Relaxed point defects in Pt3GaSi4 (P63/mmc)

Each is one defect in a periodic cell, named by the atoms that it adds and removes. Nearby atoms may have rearranged, and its site needn't be the most stable one. Unless it was free, the lattice is the bulk crystal's, which may come from another functional.

Al in place of one Si atom (AlGa14Pt42Si55), relaxed in r2SCAN:
112
Lattice="-7.9212 -6.86 0 9.9016 -3.43 0 0 0 19.0322" pbc="T T T"
Pt -3.985 -6.856 0.005
Pt 1.995 -3.453 0.005
Pt 5.96 -3.406 0.005
Al 1.983 -8.002 0.918
Si -1.992 -7.984 0.956
Si -3.955 -4.567 0.956
Si -0.002 -4.572 0.956
Si 3.986 -4.568 0.956
Si 7.926 -4.577 0.956
Si 1.975 -1.163 0.956
Si 1.983 -10.264 2.503
Si -3.972 -6.856 2.534
Si 0.022 -6.875 2.502
Si 3.939 -6.87 2.504
Si -1.979 -3.43 2.53
Si 1.985 -3.441 2.535
Si 5.951 -3.42 2.534
Pt -1.98 -7.99 3.354
Pt 1.98 -8.004 3.392
Pt -3.968 -4.565 3.354
Pt -0.001 -4.586 3.353
Pt 3.972 -4.579 3.354
Pt 7.933 -4.57 3.353
Pt 1.97 -1.148 3.354
Ga 0.001 -9.144 4.76
Ga -5.941 -5.717 4.761
Ga -1.98 -5.713 4.759
Ga 1.984 -5.716 4.761
Ga 5.945 -5.716 4.759
Ga 0 -2.288 4.757
Ga 3.962 -2.285 4.758
Pt -1.978 -8.001 6.16
Pt 1.983 -8.001 6.182
Pt -3.956 -4.573 6.16
Pt 0.002 -4.569 6.16
Pt 3.965 -4.572 6.16
Pt 7.923 -4.573 6.16
Pt 1.983 -1.144 6.16
Si -3.959 -6.859 6.988
Si 0.001 -6.856 6.993
Si 3.966 -6.858 6.994
Si -1.978 -3.428 6.989
Si 1.984 -3.429 6.988
Si 5.944 -3.427 6.988
Si 0.002 -0.001 6.993
Si -1.978 -7.999 8.561
Si 1.983 -8.002 8.574
Si -3.958 -4.573 8.561
Si 0.003 -4.571 8.561
Si 3.966 -4.573 8.562
Si 7.923 -4.571 8.561
Si 1.981 -1.144 8.561
Pt -3.961 -6.859 9.517
Pt 0.002 -6.856 9.522
Pt 3.966 -6.859 9.522
Pt -1.978 -3.428 9.515
Pt 1.986 -3.431 9.517
Pt 5.945 -3.425 9.517
Pt 0.001 0 9.522
Si 0.002 -9.143 10.476
Si -5.94 -5.717 10.477
Si -1.981 -5.715 10.47
Si 1.986 -5.716 10.477
Si 5.946 -5.712 10.47
Si 0.004 -2.288 10.47
Si 3.963 -2.285 10.476
Si -3.962 -6.861 12.046
Si 0.003 -6.854 12.048
Si 3.966 -6.862 12.048
Si -1.979 -3.429 12.044
Si 1.985 -3.431 12.046
Si 5.943 -3.426 12.046
Si 9.899 -3.431 12.048
Pt 0 -9.14 12.878
Pt -5.943 -5.721 12.878
Pt -1.982 -5.717 12.868
Pt 1.988 -5.717 12.878
Pt 5.943 -5.713 12.868
Pt 0.004 -2.287 12.868
Pt 3.962 -2.286 12.88
Ga -1.974 -8.004 14.285
Ga 1.982 -8.002 14.264
Ga -3.977 -4.562 14.265
Ga 0.002 -4.593 14.264
Ga 3.959 -4.575 14.285
Ga 7.942 -4.562 14.264
Ga 1.981 -1.137 14.285
Pt 0.02 -9.139 15.695
Pt -5.953 -5.702 15.696
Pt -2.011 -5.71 15.661
Pt 1.98 -5.734 15.696
Pt 5.964 -5.689 15.661
Pt 0.015 -2.317 15.661
Pt 3.963 -2.285 15.686
Si -3.984 -6.857 16.511
Si -0.028 -6.845 16.508
Si 3.99 -6.839 16.509
Si 1.994 -3.451 16.511
Si -1.978 -3.429 16.494
Si 5.957 -3.407 16.512
Si 0.006 -0.032 16.508
Si 0.032 -9.128 18.102
Si -5.968 -5.699 18.102
Si -2.02 -5.705 18.056
Si 1.983 -5.749 18.102
Si 5.974 -5.684 18.057
Si 0.015 -2.327 18.056
Si 3.963 -2.285 18.088
Pt -0.051 -6.827 19.013
Pt 4.017 -6.827 19.014
Pt -1.977 -3.428 19.027
Pt 0.003 -0.061 19.014
